Relaxed crystal structures

DyHgSn (P-62m), relaxed in r2SCAN:
{"group": "P-62m", "cell": {"a": 7.809, "c": 4.306}, "sites": [["Dy", "3f", 0.604, 0, 0], ["Hg", "3g", 0.2635, 0, 0.5], ["Sn", "2d", "1/3", "2/3", 0.5], ["Sn", "1a", 0, 0, 0]]}

DyHgSn (P63/mmc), relaxed in r2SCAN:
{"group": "P6_3/mmc", "cell": {"a": 4.637, "c": 16.558}, "sites": [["Dy", "2a", 0, 0, 0], ["Dy", "2b", 0, 0, 0.25], ["Hg", "4f", "1/3", "2/3", 0.1599], ["Sn", "4f", "1/3", "2/3", 0.604]]}

Dy2HgSn (Fm-3m), relaxed in r2SCAN:
{"group": "Fm-3m", "cell": {"a": 7.434}, "sites": [["Dy", "8c", 0.25, 0.25, 0.25], ["Hg", "4a", 0, 0, 0], ["Sn", "4b", 0.5, 0.5, 0.5]]}

Dy2HgSn2 (P4/mbm), relaxed in r2SCAN:
{"group": "P4/mbm", "cell": {"a": 7.614, "c": 4.483}, "sites": [["Dy", "4h", 0.1728, 0.6728, 0.5], ["Sn", "4g", 0.3682, 0.8682, 0], ["Hg", "2a", 0, 0, 0]]}

Dy3Hg3Sn2 (Cmcm), relaxed in r2SCAN:
{"group": "Cmcm", "cell": {"a": 9.908, "b": 7.855, "c": 10.191}, "sites": [["Dy", "4c", 0, 0.6206, 0.25], ["Dy", "8e", 0.2035, 0, 0], ["Hg", "4c", 0, 0.0025, 0.25], ["Hg", "8f", 0, 0.3066, 0.4611], ["Sn", "8g", 0.2153, 0.2877, 0.25]]}

Dy3Hg3Sn2 (Cmcm), relaxed in r2SCAN:
{"group": "Cmcm", "cell": {"a": 9.668, "b": 7.949, "c": 10.364}, "sites": [["Dy", "4c", 0, 0.6298, 0.25], ["Dy", "8e", 0.2001, 0, 0], ["Hg", "4c", 0, 0.0107, 0.25], ["Sn", "8f", 0, 0.3119, 0.4538], ["Hg", "8g", 0.2191, 0.2948, 0.25]]}

Dy3Hg2ZnSn2 (Cmcm), relaxed in r2SCAN:
{"group": "Cmcm", "cell": {"a": 9.895, "b": 7.683, "c": 10.129}, "sites": [["Dy", "4c", 0, 0.6364, 0.25], ["Dy", "8e", 0.1983, 0, 0], ["Zn", "4c", 0, 0.0237, 0.25], ["Hg", "8f", 0, 0.3071, 0.4571], ["Sn", "8g", 0.2156, 0.292, 0.25]]}

Dy2Hg2Sn (P4/mbm), relaxed in r2SCAN:
{"group": "P4/mbm", "cell": {"a": 7.557, "c": 4.431}, "sites": [["Dy", "4h", 0.1698, 0.6698, 0.5], ["Hg", "4g", 0.3686, 0.8686, 0], ["Sn", "2a", 0, 0, 0]]}

Dy2Hg2Sn (Immm), relaxed in r2SCAN:
{"group": "Immm", "cell": {"a": 4.279, "b": 6.626, "c": 9.041}, "sites": [["Dy", "4j", 0.5, 0, 0.2819], ["Hg", "4h", 0, 0.2103, 0.5], ["Sn", "2a", 0, 0, 0]]}

Dy3Hg2CdSn2 (Cmcm), relaxed in r2SCAN:
{"group": "Cmcm", "cell": {"a": 9.938, "b": 7.815, "c": 10.207}, "sites": [["Dy", "4c", 0, 0.6148, 0.25], ["Dy", "8e", 0.207, 0, 0], ["Cd", "4c", 0, 0.0097, 0.25], ["Hg", "8f", 0, 0.3006, 0.4609], ["Sn", "8g", 0.2198, 0.2886, 0.25]]}

Dy2Hg2Sn (P4/mbm), relaxed in PBEsol:
{"group": "P4/mbm", "cell": {"a": 7.5, "c": 4.375}, "sites": [["Dy", "4h", 0.1695, 0.6695, 0.5], ["Hg", "4g", 0.3687, 0.8687, 0], ["Sn", "2a", 0, 0, 0]]}
